Relaxed surfaces of Nd5SiTe5 (C2/m)

Miller indices refer to the conventional cell with roughly a = 14.2 Å, b = 6.3 Å, c = 8.9 Å, beta = 108.6°. A slab's termination, or an adsorbate's site, needn't be the most stable one. Unless it was free, the lattice is the bulk crystal's, which may come from another functional.

A (010) slab (20 Nd, 4 Si and 20 Te atoms), relaxed in r2SCAN:
44
Lattice="8.8925 0 0 -4.3639 13.4184 0 0 0 24.9718" pbc="T T F"
Te -2.182 6.709 7.167
Te 2.209 2.315 7.608
Te 6.752 2.362 7.641
Te -2.224 11.056 7.641
Te 2.32 11.104 7.608
Nd 0.115 4.644 7.925
Nd 4.376 4.598 7.916
Nd 0.153 8.82 7.916
Nd 4.414 8.774 7.925
Nd 0 0 7.99
Si 2.264 6.709 7.954
Te 4.446 0 10.821
Nd 2.157 2.098 10.826
Nd 6.749 2.108 10.824
Nd -2.22 11.311 10.824
Nd 2.371 11.32 10.826
Si 0 0 10.883
Te 4.487 4.424 10.952
Te -0.027 4.501 10.977
Nd 2.264 6.709 11
Te 4.556 8.917 10.977
Te 0.042 8.994 10.952
Nd 0 0 13.971
Te 2.291 2.208 13.995
Te 6.67 2.285 14.019
Te -2.141 11.134 14.019
Te 2.237 11.21 13.995
Nd 0.107 4.611 14.146
Nd 4.408 4.602 14.147
Si 2.264 6.709 14.089
Nd 0.121 8.817 14.147
Nd 4.422 8.808 14.146
Te -2.182 6.709 14.151
Si 0 0 17.018
Nd 2.149 2.065 17.047
Nd 2.264 6.709 16.982
Nd 2.379 11.354 17.047
Nd 6.781 2.111 17.056
Nd -2.252 11.308 17.056
Te 4.405 4.347 17.33
Te 0.124 9.071 17.33
Te 0.055 4.395 17.364
Te 4.473 9.024 17.364
Te 4.446 0 17.804

A (20-1) slab (10 Nd, 2 Si and 10 Te atoms), relaxed in r2SCAN with the first 11 atoms held:
22
Lattice="6.3012 0 0 3.1506 9.4311 0 0 0 25.2343" pbc="T T F"
Te 6.301 3.183 11.04
Nd 0 0 11.094
Si 3.151 0 11.094
Nd 3.151 2.994 11.128
Te 3.151 6.248 11.148
Nd 6.301 6.437 11.06
Nd 3.151 0.022 14.086
Te 6.301 6.237 14.241
Te 6.301 0.013 14.273
Te 3.151 3.125 14.257
Nd 3.151 6.228 14.428
Te 6.301 0.102 7.855
Te 3.151 3.117 7.883
Te 6.301 6.305 7.932
Nd 6.301 3.259 7.99
Nd 6.301 9.379 8.217
Nd 3.151 3.288 17.302
Nd 6.301 6.195 17.316
Nd 3.151 9.218 17.311
Si 3.151 6.255 17.358
Te 6.301 9.397 17.526
Te 6.301 3.073 17.963

A (001) slab (20 Nd, 4 Si and 20 Te atoms), relaxed in r2SCAN:
44
Lattice="7.7503 0 0 -2.6272 11.5141 0 0 0 32.3712" pbc="T T F"
Te 2.489 2.345 7.738
Te 6.412 0.506 9.111
Te 1.15 6.445 9.122
Nd 0.174 3.352 9.29
Nd 2.541 9.21 9.549
Nd 3.731 1.808 10.393
Te 5.17 4.652 10.448
Te -0.083 10.342 10.555
Nd -1.362 7.493 10.832
Nd 2.569 5.75 11.944
Nd 7.722 0.008 11.982
Si 1.289 2.872 11.957
Si 3.862 8.622 12.005
Te 5.125 1.167 13.35
Nd 6.589 3.937 13.3
Nd 1.42 9.733 13.405
Te 0.011 6.885 13.523
Nd 2.494 2.336 14.646
Nd 5.052 8.099 14.737
Te 3.91 5.154 14.751
Te -1.281 10.917 14.797
Te -0.023 3.456 16.145
Te 2.548 9.214 16.226
Te 3.806 1.754 17.574
Nd 5.223 4.571 17.634
Te -1.385 7.516 17.62
Nd 0.031 10.335 17.725
Te 2.514 5.785 18.848
Nd 1.105 2.937 18.966
Te -2.6 11.503 19.022
Nd 3.686 8.733 19.071
Nd 5.18 1.148 20.39
Si 6.413 4.048 20.366
Nd -0.044 6.92 20.428
Si 1.236 9.798 20.414
Nd 3.887 5.177 21.539
Te 2.608 2.328 21.816
Te 5.105 8.018 21.923
Nd -1.206 10.862 21.978
Nd -0.016 3.461 22.822
Nd 2.351 9.318 23.081
Te 1.375 6.226 23.249
Te 6.491 0.65 23.26
Te 0.036 10.325 24.633

A (40-3) slab (40 Nd, 8 Si and 40 Te atoms), relaxed in r2SCAN:
88
Lattice="12.6024 0 0 3.1506 22.9336 0 0 0 25.926" pbc="T T F"
Te 9.458 2.298 7.601
Te 6.301 15.234 8.149
Te 12.602 15.199 8.187
Te 6.229 5.286 8.485
Te 12.675 5.292 8.497
Nd 3.153 15.451 8.529
Nd 9.449 15.451 8.526
Nd 9.452 5.023 8.806
Nd 3.152 5.271 9.001
Si 3.156 18.135 9.308
Si 9.446 18.134 9.307
Nd 6.3 18.188 9.298
Te 9.455 8.184 9.432
Nd 12.602 18.127 9.391
Te 6.301 21.341 9.378
Te 12.602 21.218 9.456
Te 3.15 8.26 9.551
Nd 6.33 8.23 9.679
Nd 12.577 8.235 9.696
Nd 3.146 20.966 10.002
Nd 9.456 20.966 10.001
Te 6.285 11.22 10.285
Nd 9.452 1.366 10.431
Te 12.62 11.206 10.371
Te 6.267 1.2 10.637
Te 12.637 1.201 10.639
Nd 3.151 1.317 10.856
Nd 6.3 14.121 11.331
Te 3.15 14.167 11.292
Te 9.452 14.163 11.287
Nd 12.604 14.124 11.393
Nd 6.295 4.243 11.562
Si 9.452 4.223 11.622
Nd 12.609 4.239 11.567
Si 3.151 4.216 11.662
Nd 3.133 17.28 12.129
Nd 9.468 17.28 12.127
Te 6.301 17.285 12.221
Te 12.602 17.235 12.351
Nd 9.452 7.055 12.503
Nd 3.153 7.066 12.604
Te 6.306 7.313 12.601
Te 12.599 7.311 12.614
Te 3.196 20.262 12.964
Te 9.407 20.261 12.962
Te 3.146 10.277 13.325
Te 9.455 10.278 13.312
Nd 6.299 10.524 13.322
Nd 12.603 10.534 13.423
Te 9.453 0.355 13.575
Te 3.151 0.304 13.705
Nd 6.318 0.309 13.797
Nd 12.587 0.31 13.799
Si 6.301 13.374 14.264
Si 12.602 13.367 14.304
Nd 3.157 13.346 14.364
Nd 9.445 13.35 14.359
Nd 9.451 3.465 14.533
Te 6.301 3.422 14.634
Te 12.602 3.426 14.639
Nd 3.152 3.469 14.595
Nd 6.3 16.272 15.07
Te 3.184 16.389 15.289
Te 9.417 16.389 15.287
Nd 12.602 16.224 15.495
Te 3.167 6.369 15.641
Te 9.434 6.383 15.555
Nd 3.147 19.557 15.925
Nd 9.457 19.558 15.924
Nd 3.122 9.36 16.247
Nd 9.478 9.355 16.23
Te 6.301 9.33 16.375
Te 12.599 9.406 16.494
Te 6.302 19.183 16.548
Te 12.603 19.305 16.47
Nd 12.603 22.396 16.535
Nd 6.302 22.335 16.628
Si 3.156 22.389 16.62
Si 9.447 22.388 16.618
Nd 6.3 12.319 16.925
Nd 12.602 12.567 17.12
Nd 6.299 2.139 17.397
Nd 12.605 2.138 17.4
Te 3.223 12.304 17.441
Te 9.379 12.298 17.429
Te 9.452 2.391 17.739
Te 3.151 2.356 17.777
Te 12.596 15.291 18.326

A (110) slab (20 Nd, 4 Si and 20 Te atoms), relaxed in r2SCAN:
44
Lattice="8.8925 0 0 -4.3639 14.8243 0 0 0 26.9273" pbc="T T F"
Nd 4.556 14.639 8.251
Te 0.041 5.074 8.62
Te -2.167 12.638 8.645
Te 2.293 12.681 8.583
Te 4.44 5.096 8.723
Nd 2.203 3.317 9.92
Nd 6.722 3.355 9.907
Nd 0.172 10.708 9.855
Nd 4.407 10.695 9.879
Te -2.163 8.638 10.169
Te 4.458 1.159 10.297
Si 0.005 1.287 10.666
Si 2.271 8.851 10.692
Nd 0.151 6.832 11.275
Nd 4.387 6.836 11.314
Nd -2.203 14.199 11.508
Nd 2.368 14.2 11.483
Te 0.034 12.128 12.536
Te 2.28 4.769 12.616
Te 6.705 4.852 12.559
Te 4.569 12.074 12.6
Nd 0.001 2.696 13.471
Nd 2.263 10.073 13.456
Te 6.588 0.695 14.327
Te -0.016 8 14.311
Te 2.231 0.641 14.391
Te 4.451 7.917 14.368
Nd 0.103 13.394 15.419
Nd 4.425 13.393 15.445
Nd 6.77 5.932 15.614
Nd 2.114 5.937 15.652
Si -0.006 3.918 16.235
Si 2.259 11.482 16.261
Te -2.194 11.61 16.63
Te 4.428 4.13 16.758
Nd 6.75 2.074 17.048
Nd 4.435 9.414 17.02
Nd 0.062 9.452 17.007
Nd 2.093 2.061 17.072
Te -2.175 7.673 18.204
Te 4.431 0.131 18.283
Te 8.864 0.088 18.345
Te 2.223 7.695 18.307
Nd 2.237 12.954 18.676

A (40-3) slab (20 Nd, 4 Si and 20 Te atoms), relaxed in r2SCAN with the first 18 atoms held:
44
Lattice="6.3012 0 0 3.1506 22.9336 0 0 0 27.2421" pbc="T T F"
Nd 6.301 8.261 11.5
Te 3.151 8.201 11.678
Te 6.301 21.205 12.046
Nd 3.151 20.999 12.078
Te 6.301 11.196 12.521
Te 6.301 1.188 12.996
Nd 3.151 1.394 12.963
Te 3.151 14.192 13.364
Nd 6.301 14.132 13.541
Si 3.151 4.262 13.821
Nd 6.301 4.262 13.821
Nd 3.151 17.326 14.102
Te 6.301 17.266 14.279
Te 6.301 7.336 14.647
Nd 3.151 7.13 14.68
Te 3.151 20.262 15.122
Te 3.151 10.253 15.597
Nd 6.301 10.459 15.565
Te 3.151 6.255 7.641
Nd 6.301 6.502 7.945
Si 6.301 9.197 8.71
Nd 3.151 9.224 8.787
Te 3.151 12.379 8.974
Nd 6.301 12.013 9.619
Te 3.151 2.109 10.046
Te 6.301 15.193 10.245
Nd 3.151 15.278 10.516
Te 6.301 5.144 10.697
Nd 3.151 4.972 10.79
Si 3.151 18.126 11.275
Nd 6.301 18.172 11.346
Nd 6.301 0.279 15.912
Te 3.151 0.401 16.168
Si 6.301 13.306 16.384
Nd 3.151 13.354 16.471
Nd 3.151 3.541 16.605
Te 6.301 3.295 16.887
Nd 6.301 16.065 17.055
Te 3.151 16.431 17.329
Te 3.151 6.425 17.756
Nd 3.151 9.359 18.487
Te 6.301 9.372 18.65
Nd 6.301 12.389 19.071
Te 3.151 12.399 19.607

A (110) slab (10 Nd, 2 Si and 10 Te atoms), relaxed in r2SCAN with the first 7 atoms held:
22
Lattice="7.7503 0 0 -2.598 8.5045 0 0 0 25.9816" pbc="T T F"
Nd -0.079 2.201 11.507
Nd -1.446 6.615 11.499
Te 2.599 0.801 12.518
Te 1.24 5.011 12.485
Nd 2.591 7.722 13.464
Te 6.539 1.929 14.442
Te 5.18 6.139 14.409
Nd 0.196 0.052 8.236
Te 1.448 2.738 8.63
Te 0.12 6.965 8.558
Nd 3.974 1.094 9.842
Nd 2.625 5.503 9.852
Te 5.288 3.896 10.219
Si 3.853 8.107 10.612
Nd 1.461 0.297 15.627
Nd 0.087 4.75 15.593
Si 1.385 7.354 16.137
Te 2.48 3.037 16.642
Nd 5.193 1.447 17.163
Nd 3.811 5.85 17.164
Te 6.245 4.199 18.177
Te 5.01 8.426 18.298
